Relaxed crystal structures

GdRhZn (Pnma), relaxed in r2SCAN:
{"group": "Pnma", "cell": {"a": 6.953, "b": 4.05, "c": 8.074}, "sites": [["Gd", "4c", 0.0371, 0.25, 0.1855], ["Rh", "4c", 0.2583, 0.25, 0.8785], ["Zn", "4c", 0.1369, 0.25, 0.5635]]}

GdRhBi (P-62m), relaxed in r2SCAN:
{"group": "P-62m", "cell": {"a": 7.644, "c": 4.02}, "sites": [["Gd", "3f", 0.6001, 0, 0], ["Bi", "3g", 0.266, 0, 0.5], ["Rh", "1a", 0, 0, 0], ["Rh", "2d", "1/3", "2/3", 0.5]]}

ScRhBi (P-62m), relaxed in r2SCAN:
{"group": "P-62m", "cell": {"a": 7.467, "c": 3.765}, "sites": [["Sc", "3f", 0.6091, 0, 0], ["Bi", "3g", 0.2739, 0, 0.5], ["Rh", "1a", 0, 0, 0], ["Rh", "2d", "1/3", "2/3", 0.5]]}

MgRhBi (Pnma), relaxed in r2SCAN:
{"group": "Pnma", "cell": {"a": 5.832, "b": 4.285, "c": 9.482}, "sites": [["Mg", "4c", -0.0142, 0.25, 0.7373], ["Rh", "4c", 0.2808, 0.25, 0.3324], ["Bi", "4c", 0.2339, 0.25, 0.0442]]}

LuRhBi (P-62m), relaxed in r2SCAN:
{"group": "P-62m", "cell": {"a": 7.547, "c": 3.909}, "sites": [["Lu", "3f", 0.6026, 0, 0], ["Bi", "3g", 0.2682, 0, 0.5], ["Rh", "1a", 0, 0, 0], ["Rh", "2d", "1/3", "2/3", 0.5]]}
